Relaxed structures from a DFT study of Re on Ga's site in InGaZnO4 (P2/m)

They can include metastable forms and reference structures, such as a clean host or a free molecule. Learned potentials proposed many of the starting structures, and made any amorphous part.

A periodic cell (Ga23In24O96ReZn24, charge +4), relaxed in HSE06:
168
Lattice="-9.4983 3.2922 -8.6329 -2.0037 -9.8765 8.6329 -7.7547 6.5843 8.6329" pbc="T T T"
O -11.448 4.969 -5.439
O -8.602 3.308 -5.327
In -7.612 1.671 -4.329
In -10.49 3.334 -4.331
In -10.437 0.091 -4.141
O -6.665 0.006 -3.33
O -12.384 3.271 -3.338
O -9.556 -1.642 -3.213
O -9.52 1.72 -3.172
Zn -12.446 0.003 -1.305
Zn -6.687 0.002 -1.336
Ga -3.801 1.653 -1.254
Zn -12.443 3.294 -1.347
Zn -6.687 3.297 -1.332
Zn -12.442 6.583 -1.301
O -10.456 -3.302 -1.151
Ga -9.551 -1.649 -1.223
Ga -9.544 1.672 -1.215
Ga -9.55 4.953 -1.237
Ga -15.311 8.227 -1.234
O -10.457 0.012 -1.118
O -4.695 -0.013 -1.066
O -7.704 -1.65 -0.952
O -10.471 3.31 -1.024
O -7.7 1.649 -0.922
O -13.469 1.652 -0.945
O -13.481 4.929 -0.925
O -9.561 -4.904 0.907
O -9.565 -1.656 0.88
O -3.833 -1.609 0.946
O -9.545 1.631 0.914
O -3.782 1.655 0.917
O -9.535 4.941 0.931
O -15.292 8.261 0.942
O -12.535 -3.256 0.994
O -6.821 -3.274 1.039
O -12.539 -0.024 1.004
O -6.795 -0.009 1.026
O -1.037 0.076 1.045
O -12.543 3.278 1.048
O -6.775 3.276 1.048
O -15.268 4.927 0.966
O -12.544 6.584 1.025
Ga -7.729 -1.628 1.226
Ga -13.428 1.626 1.219
Ga -7.693 1.64 1.198
Ga -13.415 4.929 1.228
Zn -10.559 -6.552 1.33
Ga -7.723 -4.922 1.251
Ga -13.446 -1.643 1.291
Ga -2.03 -1.454 1.265
Zn -10.567 -0.008 1.289
Zn -4.847 0.066 1.321
Zn -10.562 3.291 1.269
Zn -10.577 -3.28 1.361
Zn -4.937 -3.127 1.385
Zn -16.124 6.598 1.375
O -1.919 -1.688 3.146
O -7.723 -4.918 3.187
O -13.449 -1.659 3.211
O -7.72 -1.636 3.175
O -13.449 1.632 3.172
O -7.687 1.639 3.155
O -7.701 4.928 3.192
O -13.452 4.955 3.185
O -13.449 8.226 3.182
O -10.628 -3.279 3.329
O -4.849 -3.32 3.332
O -10.613 -0.014 3.271
O -4.845 -0.001 3.307
O -16.394 3.278 3.328
O -10.604 3.311 3.265
O -4.836 3.29 3.316
O -16.408 6.583 3.308
O -10.611 6.596 3.321
In -9.612 1.651 4.173
In -12.505 3.308 4.235
In -6.787 -6.582 4.309
In -9.64 -4.921 4.339
In -6.799 -3.272 4.322
In -9.641 -1.637 4.293
In -3.885 -1.642 4.313
In -12.503 -0.015 4.267
In -6.75 0.002 4.281
In -15.345 1.613 4.331
In -3.873 1.647 4.322
In -6.742 3.276 4.277
In -15.368 4.937 4.318
In -9.628 4.942 4.277
In -12.502 6.588 4.344
In -12.504 -3.281 4.374
In -15.376 -1.663 4.362
In -4.01 -4.932 4.526
O -8.665 -6.571 5.317
O -2.878 -6.558 5.282
O -2.879 -3.309 5.28
O -8.685 -3.249 5.345
O -8.674 0.038 5.283
O -14.378 3.281 5.312
O -8.67 3.263 5.279
O -5.804 -8.212 5.427
O -14.404 -3.303 5.35
O -5.821 -1.636 5.44
O -14.356 -0.012 5.351
O -11.522 1.652 5.358
O -11.559 -4.922 5.456
O -5.907 -4.925 5.461
O -11.531 -1.591 5.492
O -17.256 1.56 5.476
O -5.831 1.636 5.452
O -11.531 4.897 5.467
Zn -8.662 -0.049 7.185
Ga -11.589 1.652 7.181
Zn -8.66 3.339 7.179
Zn -2.946 -6.581 7.336
Zn -8.694 -3.296 7.324
Zn -14.447 0.003 7.327
Zn -14.45 3.287 7.301
Zn -8.69 6.598 7.306
Ga -5.832 -4.94 7.429
Ga -5.814 -1.658 7.384
Ga -11.546 -1.621 7.413
Ga -17.299 1.628 7.44
Ga -5.817 1.636 7.375
Ga -11.549 4.926 7.391
O -6.724 -6.592 7.597
O -3.979 -4.933 7.564
O -12.449 -3.261 7.602
O -6.732 -3.284 7.611
O -18.228 -0.014 7.614
O -3.962 -8.23 7.67
O -9.712 -4.932 7.711
O -15.471 -1.642 7.721
O -6.756 -0.003 7.672
O -12.412 0.075 7.726
O -15.45 1.646 7.73
O -12.419 3.231 7.703
O -6.757 3.276 7.684
O -9.686 4.882 7.833
O -9.687 -1.582 7.854
O -9.777 1.646 7.867
O -5.764 -4.949 9.541
O -11.578 -1.668 9.609
O -5.776 -1.689 9.571
O -8.773 -3.352 9.699
O -14.569 0.009 9.684
O -8.843 3.169 9.746
O -8.841 0.127 9.756
O -11.428 1.661 9.838
Ga -3.96 -8.167 9.89
Ga -9.702 -4.99 9.87
Ga -9.773 -1.826 9.92
Ga -15.455 -1.648 9.874
Re -9.697 1.65 9.934
Zn -6.808 -6.584 9.957
Zn -12.596 -3.343 9.968
Zn -6.792 -3.327 9.983
Zn -12.678 -0.136 10.018
Zn -6.613 -0.037 10.025
O -9.633 1.651 11.702
O -9.665 -1.609 11.807
O -6.838 -3.316 11.969
O -12.591 0.049 11.963
In -8.742 -3.337 12.958
In -11.637 -1.644 12.96
In -8.685 -0.096 13.153
O -10.65 -3.296 13.949
O -7.824 -4.982 14.099

A periodic cell (Ga23In24O96ReZn24, charge +3, net moment 1 μB), relaxed in HSE06:
168
Lattice="-9.4983 3.2922 -8.6329 -2.0037 -9.8765 8.6329 -7.7547 6.5843 8.6329" pbc="T T T"
O -11.45 4.955 -5.436
O -8.603 3.304 -5.322
In -7.617 1.664 -4.325
In -10.495 3.321 -4.317
In -10.463 0.058 -4.201
O -6.663 0.004 -3.327
O -12.393 3.283 -3.318
O -9.553 -1.643 -3.203
O -9.533 1.688 -3.179
Zn -12.446 -0.001 -1.313
Zn -6.686 -0.001 -1.335
Zn -12.446 3.295 -1.331
Zn -6.686 3.296 -1.329
Zn -12.442 6.586 -1.308
Ga -9.548 -1.65 -1.226
Ga -3.8 1.648 -1.249
Ga -9.547 1.661 -1.227
Ga -9.55 4.95 -1.241
Ga -15.308 8.232 -1.234
O -10.459 -3.298 -1.109
O -10.459 0.005 -1.084
O -4.699 -0.013 -1.062
O -10.467 3.305 -1.03
O -7.701 -1.651 -0.946
O -13.47 1.648 -0.939
O -7.702 1.646 -0.925
O -13.483 4.936 -0.922
O -9.549 -4.917 0.914
O -9.55 -1.657 0.896
O -3.823 -1.621 0.941
O -9.543 1.637 0.919
O -3.785 1.649 0.919
O -9.538 4.943 0.93
O -15.288 8.26 0.938
O -12.534 -3.277 1.016
O -6.802 -3.285 1.036
O -12.537 -0.014 1.024
O -6.791 -0.009 1.031
O -1.039 0.047 1.047
O -12.546 3.285 1.041
O -6.777 3.279 1.043
O -15.281 4.934 0.959
O -12.545 6.587 1.029
Ga -7.712 -1.639 1.23
Ga -13.431 1.629 1.226
Ga -7.693 1.639 1.202
Ga -13.426 4.936 1.232
Zn -10.56 -6.557 1.333
Ga -7.713 -4.926 1.254
Zn -10.571 -3.286 1.345
Ga -13.449 -1.648 1.251
Ga -2.015 -1.507 1.274
Zn -10.562 -0.009 1.286
Zn -4.836 0.045 1.324
Zn -10.563 3.292 1.275
Zn -4.889 -3.186 1.365
Zn -16.173 6.606 1.354
O -7.712 -4.922 3.193
O -13.451 -1.658 3.195
O -1.936 -1.661 3.176
O -7.71 -1.643 3.178
O -13.453 1.64 3.178
O -7.687 1.642 3.157
O -7.701 4.93 3.191
O -13.455 4.951 3.184
O -13.45 8.23 3.185
O -10.619 -3.287 3.321
O -4.857 -3.294 3.328
O -10.61 -0.014 3.272
O -4.844 0.003 3.312
O -16.389 3.283 3.318
O -10.609 3.308 3.27
O -4.842 3.287 3.319
O -16.395 6.585 3.301
O -10.611 6.591 3.318
In -9.617 1.649 4.186
In -6.771 -6.581 4.317
In -9.635 -4.926 4.334
In -12.504 -3.284 4.349
In -6.78 -3.279 4.332
In -15.374 -1.658 4.344
In -9.636 -1.644 4.285
In -3.885 -1.638 4.328
In -12.504 -0.015 4.265
In -6.749 0.002 4.278
In -15.358 1.623 4.333
In -3.874 1.648 4.328
In -12.507 3.305 4.254
In -6.745 3.28 4.284
In -15.374 4.939 4.316
In -9.63 4.94 4.282
In -12.504 6.588 4.335
In -3.951 -4.932 4.409
O -8.659 -6.574 5.319
O -2.89 -6.563 5.298
O -14.401 -3.297 5.342
O -8.675 -3.258 5.34
O -2.891 -3.306 5.3
O -14.364 -0.009 5.34
O -8.669 0.029 5.276
O -14.386 3.286 5.313
O -8.669 3.265 5.28
O -5.806 -8.221 5.433
O -5.823 -1.628 5.449
O -11.523 1.647 5.375
O -11.557 -4.925 5.452
O -5.846 -4.929 5.452
O -11.533 -1.605 5.475
O -17.276 1.595 5.467
O -5.833 1.638 5.456
O -11.539 4.905 5.457
Zn -8.668 -0.042 7.182
Ga -11.575 1.649 7.218
Zn -8.671 3.329 7.193
Zn -2.946 -6.584 7.327
Zn -8.694 -3.293 7.322
Zn -14.445 0.003 7.32
Zn -14.446 3.286 7.303
Zn -8.694 6.589 7.312
Ga -5.819 -4.942 7.412
Ga -5.814 -1.657 7.389
Ga -11.545 -1.628 7.401
Ga -17.301 1.635 7.427
Ga -5.821 1.641 7.381
Ga -11.549 4.928 7.388
O -6.718 -6.59 7.588
O -12.452 -3.267 7.598
O -6.726 -3.291 7.599
O -18.226 -0.008 7.605
O -3.962 -8.233 7.68
O -9.712 -4.933 7.709
O -3.97 -4.936 7.66
O -15.469 -1.641 7.717
O -6.758 -0.002 7.673
O -12.422 0.056 7.693
O -15.454 1.646 7.716
O -12.427 3.243 7.669
O -6.755 3.284 7.674
O -9.689 -1.589 7.823
O -9.745 1.643 7.829
O -9.693 4.892 7.797
O -5.784 -4.949 9.554
O -11.574 -1.662 9.596
O -5.78 -1.687 9.569
O -8.778 -3.339 9.693
O -14.554 0.011 9.679
O -8.855 0.059 9.792
O -11.447 1.669 9.773
O -8.871 3.237 9.76
Ga -3.959 -8.189 9.891
Ga -9.703 -4.981 9.872
Ga -9.77 -1.802 9.922
Ga -15.45 -1.641 9.878
Re -9.656 1.632 9.907
Zn -6.809 -6.588 9.959
Zn -12.592 -3.328 9.965
Zn -6.799 -3.325 9.984
Zn -12.634 -0.079 9.989
Zn -6.641 -0.034 10.008
O -9.681 -1.63 11.822
O -9.685 1.666 11.765
O -6.848 -3.308 11.969
O -12.6 0.022 11.951
In -8.748 -3.326 12.968
In -11.639 -1.647 12.965
In -8.713 -0.061 13.095
O -10.657 -3.303 13.954
O -7.821 -4.974 14.097

A periodic cell (Ga23In24O96ReZn24, charge +2, net moment 2 μB), relaxed in HSE06:
168
Lattice="-9.4983 3.2922 -8.6329 -2.0037 -9.8765 8.6329 -7.7547 6.5843 8.6329" pbc="T T T"
O -11.441 4.929 -5.449
O -8.615 3.292 -5.318
In -7.62 1.645 -4.304
In -10.478 -0.031 -4.24
In -10.48 3.318 -4.247
O -6.623 -0.007 -3.314
O -12.397 3.287 -3.316
O -9.538 -1.673 -3.178
O -9.547 1.645 -3.187
Zn -12.443 -0.004 -1.309
Zn -6.69 -0.007 -1.327
Zn -12.447 3.291 -1.315
Zn -6.685 3.288 -1.326
Zn -12.446 6.588 -1.329
Ga -15.316 8.227 -1.255
Ga -9.55 -1.654 -1.224
Ga -9.548 1.64 -1.23
Ga -3.793 1.632 -1.25
Ga -9.55 4.946 -1.236
O -10.461 -0.007 -1.07
O -10.461 3.294 -1.058
O -10.467 -3.299 -1.036
O -4.678 -0.048 -0.98
O -7.704 -1.649 -0.925
O -13.466 1.645 -0.947
O -7.701 1.639 -0.937
O -13.47 4.942 -0.933
O -9.541 -4.924 0.934
O -9.545 -1.638 0.922
O -9.545 1.636 0.908
O -3.805 1.653 0.939
O -15.294 4.917 0.927
O -9.54 4.935 0.923
O -15.29 8.226 0.944
O -12.537 -3.267 1.045
O -6.8 -3.289 1.042
O -12.538 0.005 1.026
O -6.8 0.001 1.037
O -12.544 3.285 1.031
O -6.787 3.285 1.032
O -12.548 6.582 1.04
O -3.746 -1.642 1.143
O -1.059 -0.026 1.11
Ga -7.701 -4.939 1.248
Re -1.944 -1.648 1.241
Ga -13.453 1.642 1.236
Ga -7.709 1.652 1.234
Ga -13.446 4.93 1.221
Zn -10.558 -3.277 1.333
Ga -13.454 -1.624 1.251
Ga -7.71 -1.642 1.254
Zn -10.568 0.001 1.33
Zn -10.564 3.286 1.28
Zn -10.464 -6.573 1.356
Zn -4.874 -3.372 1.358
Zn -4.878 0.086 1.36
Zn -16.212 6.564 1.362
O -7.699 -4.938 3.189
O -13.452 -1.64 3.193
O -7.704 -1.639 3.194
O -1.916 -1.648 3.2
O -13.456 1.632 3.184
O -7.703 1.646 3.182
O -13.459 4.935 3.171
O -7.685 4.934 3.16
O -13.457 8.244 3.182
O -10.605 -3.289 3.314
O -4.851 -3.286 3.324
O -10.614 0.001 3.315
O -4.855 -0.001 3.327
O -16.349 3.283 3.329
O -10.607 3.277 3.27
O -4.846 3.291 3.311
O -16.362 6.577 3.324
O -10.606 6.598 3.269
In -9.616 4.938 4.196
In -12.509 6.596 4.247
In -6.752 -6.584 4.329
In -9.623 -4.929 4.318
In -3.881 -4.944 4.335
In -12.501 -3.278 4.318
In -6.763 -3.292 4.326
In -15.376 -1.646 4.32
In -9.632 -1.64 4.326
In -12.504 0.003 4.333
In -6.768 0.006 4.332
In -15.377 1.638 4.331
In -9.633 1.646 4.289
In -3.881 1.65 4.33
In -12.509 3.276 4.251
In -6.749 3.292 4.29
In -15.367 4.925 4.332
In -3.912 -1.646 4.373
O -8.655 -6.583 5.318
O -2.904 -6.602 5.324
O -14.399 -3.296 5.319
O -8.657 -3.286 5.322
O -2.898 -3.288 5.318
O -14.402 -0.003 5.331
O -8.668 0.022 5.329
O -14.372 3.285 5.329
O -8.669 3.317 5.284
O -5.794 -8.263 5.45
O -5.806 -4.94 5.441
O -11.557 -1.638 5.448
O -5.823 -1.642 5.449
O -5.818 1.66 5.447
O -11.535 4.937 5.359
O -11.548 -4.919 5.451
O -17.315 1.622 5.452
O -11.545 1.679 5.455
Zn -8.681 3.264 7.215
Ga -11.582 4.937 7.207
Zn -8.68 6.608 7.215
Zn -2.942 -6.586 7.312
Zn -8.691 -3.289 7.309
Zn -14.446 0.002 7.316
Zn -8.695 0.001 7.314
Zn -14.447 3.293 7.311
Ga -5.803 -4.942 7.389
Ga -11.554 -1.635 7.389
Ga -5.814 -1.65 7.402
Ga -17.311 1.645 7.391
Ga -5.816 1.641 7.389
Ga -11.548 1.661 7.387
O -6.702 -6.602 7.583
O -12.469 -3.283 7.599
O -6.715 -3.299 7.587
O -18.248 -0.006 7.637
O -12.457 0.021 7.591
O -6.723 0 7.589
O -6.748 3.294 7.633
O -9.709 -4.94 7.705
O -3.962 -4.947 7.693
O -15.481 -1.645 7.706
O -9.712 -1.64 7.705
O -15.469 1.649 7.709
O -12.433 3.34 7.661
O -3.948 -8.267 7.766
O -9.701 1.682 7.772
O -9.762 4.936 7.781
O -5.792 -4.939 9.556
O -5.794 -1.652 9.554
O -11.542 -1.637 9.557
O -11.558 1.64 9.581
O -8.785 -3.297 9.67
O -14.546 0.003 9.665
O -8.783 -0.024 9.684
Ga -9.696 -4.942 9.84
O -8.811 3.314 9.753
Ga -3.988 -8.143 9.9
Zn -12.566 -3.289 9.908
Ga -9.702 -1.668 9.87
Ga -15.443 -1.646 9.863
Ga -9.736 1.557 9.906
Zn -6.826 -6.56 9.956
Zn -6.811 -3.295 9.955
Zn -12.58 -0.02 9.96
Zn -6.805 -0.02 9.975
O -9.704 -1.652 11.82
O -9.696 1.647 11.826
O -6.848 -3.296 11.946
O -12.614 0.004 11.948
In -8.75 -3.3 12.923
In -11.633 -1.647 12.919
In -8.752 -0.019 12.962
O -10.671 -3.32 13.917
O -7.827 -4.943 14.079

A periodic cell (Ga23In24O96ReZn24, charge +4), relaxed in DD-r2SCAN (24.7% exact exchange):
168
Lattice="-9.4467 3.2725 -8.5453 -1.9887 -9.8174 8.5453 -7.7065 6.545 8.5453" pbc="T T T"
O -11.383 4.938 -5.38
O -8.554 3.288 -5.269
In -7.57 1.659 -4.279
In -10.431 3.313 -4.28
In -10.38 0.089 -4.086
O -6.629 0.005 -3.285
O -12.313 3.251 -3.291
O -9.499 -1.632 -3.167
O -9.465 1.712 -3.128
Zn -12.373 0.003 -1.276
Zn -6.646 0 -1.308
Zn -12.371 3.275 -1.317
Zn -6.648 3.277 -1.304
Zn -12.368 6.543 -1.272
Ga -9.496 -1.64 -1.199
Ga -3.781 1.641 -1.226
Ga -9.489 1.663 -1.191
Ga -9.497 4.924 -1.211
Ga -15.225 8.177 -1.208
O -10.394 -3.285 -1.131
O -10.395 0.012 -1.094
O -4.666 -0.016 -1.043
O -10.411 3.291 -1.002
O -7.659 -1.642 -0.936
O -13.395 1.643 -0.929
O -7.656 1.638 -0.907
O -13.406 4.9 -0.909
O -9.503 -4.876 0.906
O -9.507 -1.648 0.878
O -3.805 -1.605 0.948
O -9.487 1.622 0.917
O -3.758 1.641 0.916
O -9.478 4.915 0.93
O -15.201 8.211 0.94
O -6.78 -3.258 1.033
O -12.461 -3.238 0.985
O -12.468 -0.025 0.996
O -6.754 -0.012 1.018
O -1.03 0.072 1.041
O -12.473 3.26 1.04
O -6.735 3.257 1.04
O -15.182 4.896 0.965
O -12.472 6.544 1.018
Ga -7.677 -4.894 1.24
Ga -7.681 -1.62 1.213
Ga -13.35 1.617 1.206
Ga -7.644 1.629 1.186
Ga -13.339 4.9 1.218
Zn -10.499 -6.513 1.316
Zn -10.516 -3.262 1.345
Ga -13.367 -1.635 1.273
Ga -2.011 -1.453 1.257
Zn -10.507 -0.008 1.268
Zn -4.818 0.061 1.307
Zn -10.503 3.273 1.252
Zn -4.905 -3.118 1.369
Zn -16.042 6.56 1.356
O -1.905 -1.683 3.124
O -7.672 -1.628 3.146
O -13.371 1.622 3.142
O -7.636 1.628 3.124
O -7.677 -4.889 3.16
O -13.37 -1.652 3.18
O -10.551 -0.017 3.235
O -10.543 3.294 3.231
O -13.374 4.927 3.156
O -7.655 4.898 3.163
O -13.368 8.175 3.156
O -10.566 -3.261 3.298
O -4.817 -3.305 3.304
O -4.814 -0.003 3.278
O -16.302 3.258 3.298
O -4.806 3.268 3.287
O -16.315 6.543 3.278
O -10.55 6.557 3.291
In -9.556 1.64 4.125
In -12.429 -0.017 4.225
In -6.709 0.001 4.243
In -12.431 3.287 4.195
In -6.701 3.255 4.239
In -9.571 4.911 4.238
In -6.745 -6.544 4.272
In -9.582 -4.892 4.304
In -12.43 -3.261 4.336
In -6.758 -3.254 4.286
In -15.285 -1.654 4.325
In -9.584 -1.628 4.252
In -3.861 -1.634 4.28
In -15.255 1.603 4.293
In -3.849 1.635 4.288
In -15.278 4.906 4.28
In -12.428 6.547 4.31
In -3.983 -4.904 4.496
O -2.861 -6.522 5.245
O -2.862 -3.288 5.244
O -8.624 0.04 5.235
O -8.62 3.24 5.231
O -8.613 -6.533 5.274
O -14.318 -3.285 5.307
O -8.634 -3.227 5.301
O -14.267 -0.013 5.307
O -11.452 1.641 5.307
O -14.291 3.261 5.269
O -5.769 -8.163 5.384
O -11.491 -4.893 5.412
O -5.876 -4.896 5.418
O -11.462 -1.579 5.446
O -5.788 -1.626 5.397
O -17.152 1.547 5.432
O -5.798 1.624 5.409
O -11.463 4.864 5.422
Zn -8.611 -0.046 7.122
Ga -11.52 1.641 7.116
Zn -8.608 3.314 7.117
Zn -14.359 3.265 7.242
Zn -8.637 6.554 7.248
Zn -2.924 -6.544 7.278
Zn -8.641 -3.274 7.264
Ga -5.781 -1.649 7.325
Zn -14.357 0.001 7.267
Ga -5.785 1.625 7.317
Ga -11.48 4.894 7.331
Ga -5.8 -4.912 7.366
Ga -11.477 -1.611 7.352
Ga -17.197 1.615 7.375
O -6.683 -6.555 7.532
O -3.957 -4.905 7.496
O -6.692 -3.266 7.545
O -12.374 -3.24 7.537
O -18.121 -0.016 7.547
O -3.937 -8.184 7.601
O -9.654 -4.902 7.639
O -15.381 -1.633 7.647
O -6.72 -0.004 7.608
O -12.341 3.208 7.639
O -6.72 3.255 7.62
O -12.335 0.076 7.662
O -15.357 1.635 7.656
O -9.628 -1.569 7.781
O -9.718 1.635 7.795
O -9.626 4.847 7.761
O -5.727 -4.921 9.452
O -11.503 -1.655 9.523
O -5.739 -1.68 9.48
O -8.718 -3.33 9.606
O -14.482 0.008 9.591
O -8.784 0.122 9.669
O -8.787 3.153 9.659
Ga -3.931 -8.121 9.79
Ga -9.64 -4.959 9.771
Ga -9.708 -1.811 9.824
Ga -15.36 -1.639 9.777
O -11.361 1.65 9.753
Re -9.637 1.639 9.848
Zn -6.766 -6.547 9.856
Zn -12.521 -3.319 9.866
Zn -6.752 -3.309 9.881
Zn -12.6 -0.128 9.914
Zn -6.585 -0.039 9.918
O -9.574 1.639 11.611
O -9.603 -1.597 11.698
O -12.511 0.051 11.847
O -6.793 -3.298 11.851
In -8.686 -3.318 12.835
In -11.565 -1.635 12.837
In -8.631 -0.095 13.034
O -10.584 -3.28 13.818
O -7.776 -4.956 13.967

A periodic cell (Ga23In24O96ReZn24, charge +3, net moment 1 μB), relaxed in DD-r2SCAN (24.7% exact exchange):
168
Lattice="-9.4467 3.2725 -8.5453 -1.9887 -9.8174 8.5453 -7.7065 6.545 8.5453" pbc="T T T"
O -11.386 4.926 -5.379
O -8.556 3.285 -5.265
In -7.576 1.654 -4.275
In -10.438 3.301 -4.268
In -10.407 0.058 -4.151
O -6.626 0.005 -3.282
O -12.323 3.265 -3.273
O -9.499 -1.631 -3.157
O -9.481 1.68 -3.136
Zn -12.375 0 -1.283
Zn -6.646 0 -1.306
Zn -12.375 3.278 -1.302
Zn -6.648 3.277 -1.301
Zn -12.37 6.548 -1.28
Ga -9.495 -1.64 -1.202
Ga -3.781 1.638 -1.223
Ga -9.494 1.653 -1.204
Ga -9.498 4.923 -1.216
Ga -15.223 8.182 -1.209
O -10.399 -3.279 -1.089
O -10.398 0.007 -1.06
O -4.672 -0.014 -1.04
O -10.408 3.287 -1.007
O -7.658 -1.642 -0.93
O -13.396 1.641 -0.924
O -7.661 1.637 -0.911
O -13.409 4.908 -0.908
O -9.493 -4.888 0.912
O -9.494 -1.649 0.894
O -3.796 -1.615 0.939
O -9.486 1.63 0.921
O -3.762 1.638 0.917
O -9.481 4.918 0.928
O -15.201 8.208 0.935
O -12.462 -3.26 1.007
O -6.762 -3.267 1.028
O -12.467 -0.014 1.015
O -6.75 -0.01 1.023
O -1.033 0.04 1.04
O -12.478 3.268 1.034
O -6.738 3.26 1.033
O -15.196 4.908 0.956
O -12.474 6.549 1.021
Ga -7.667 -4.897 1.242
Ga -13.371 -1.64 1.236
Ga -7.666 -1.63 1.216
Ga -13.353 1.621 1.212
Ga -7.645 1.629 1.189
Ga -13.352 4.91 1.22
Zn -10.502 -6.519 1.318
Zn -10.512 -3.268 1.327
Ga -1.995 -1.512 1.262
Zn -10.504 -0.008 1.264
Zn -4.806 0.041 1.308
Zn -10.505 3.276 1.257
Zn -16.101 6.568 1.337
Zn -4.862 -3.168 1.352
O -7.663 -1.635 3.147
O -13.377 1.631 3.146
O -7.638 1.633 3.126
O -7.667 -4.892 3.165
O -13.373 -1.65 3.164
O -1.925 -1.653 3.152
O -10.55 -0.015 3.235
O -10.548 3.293 3.234
O -13.379 4.925 3.154
O -7.655 4.902 3.162
O -13.371 8.182 3.158
O -10.559 -3.268 3.289
O -4.828 -3.275 3.301
O -4.814 0.002 3.281
O -16.296 3.264 3.292
O -4.813 3.268 3.288
O -16.3 6.546 3.273
O -10.55 6.554 3.287
In -9.561 1.64 4.136
In -9.58 -1.633 4.242
In -12.432 -0.015 4.22
In -6.709 0.002 4.238
In -12.434 3.286 4.211
In -6.706 3.261 4.248
In -9.574 4.911 4.244
In -6.731 -6.541 4.28
In -9.579 -4.897 4.298
In -12.431 -3.264 4.311
In -6.741 -3.259 4.296
In -15.284 -1.648 4.308
In -3.861 -1.629 4.294
In -15.269 1.615 4.297
In -3.851 1.638 4.291
In -15.285 4.911 4.28
In -12.431 6.549 4.3
In -3.927 -4.902 4.381
O -8.62 0.032 5.224
O -8.621 3.242 5.234
O -8.608 -6.535 5.275
O -2.874 -6.526 5.26
O -14.317 -3.277 5.299
O -2.875 -3.284 5.263
O -8.626 -3.235 5.296
O -14.277 -0.009 5.296
O -11.455 1.637 5.319
O -14.299 3.267 5.269
O -5.771 -8.171 5.388
O -11.491 -4.894 5.407
O -5.815 -4.899 5.409
O -11.465 -1.591 5.429
O -5.791 -1.616 5.404
O -17.174 1.582 5.422
O -5.8 1.627 5.41
O -11.473 4.874 5.411
Zn -8.615 -0.041 7.115
Ga -11.509 1.639 7.145
Zn -8.621 3.306 7.135
Zn -14.356 3.266 7.244
Zn -2.926 -6.546 7.27
Ga -5.787 -4.913 7.35
Zn -8.642 -3.272 7.261
Ga -11.477 -1.615 7.338
Ga -5.782 -1.646 7.328
Zn -14.357 0.002 7.26
Ga -5.789 1.632 7.32
Ga -11.481 4.898 7.326
Zn -8.641 6.547 7.252
Ga -17.2 1.623 7.364
O -6.678 -6.552 7.522
O -6.687 -3.27 7.532
O -12.377 -3.244 7.532
O -18.119 -0.009 7.537
O -3.938 -8.186 7.61
O -9.656 -4.902 7.635
O -3.948 -4.907 7.588
O -15.379 -1.63 7.643
O -6.722 -0.001 7.605
O -12.345 0.061 7.629
O -15.363 1.635 7.641
O -12.35 3.22 7.603
O -6.717 3.264 7.603
O -9.636 4.861 7.719
O -9.631 -1.575 7.753
O -9.693 1.63 7.752
O -5.747 -4.92 9.464
O -5.744 -1.677 9.478
O -11.501 -1.647 9.509
O -8.724 -3.32 9.598
O -14.469 0.011 9.585
O -8.783 0.056 9.703
O -11.379 1.667 9.696
O -8.81 3.217 9.658
Ga -3.93 -8.145 9.789
Ga -9.642 -4.952 9.772
Ga -9.706 -1.792 9.823
Ga -15.359 -1.631 9.779
Re -9.6 1.608 9.814
Zn -6.768 -6.55 9.858
Zn -12.518 -3.304 9.862
Zn -6.758 -3.306 9.881
Zn -12.56 -0.072 9.886
Zn -6.603 -0.033 9.907
O -9.619 -1.615 11.707
O -9.62 1.661 11.667
O -12.521 0.026 11.834
O -6.804 -3.287 11.851
In -8.693 -3.305 12.843
In -11.568 -1.636 12.841
In -8.659 -0.059 12.977
O -10.591 -3.283 13.822
O -7.772 -4.945 13.963
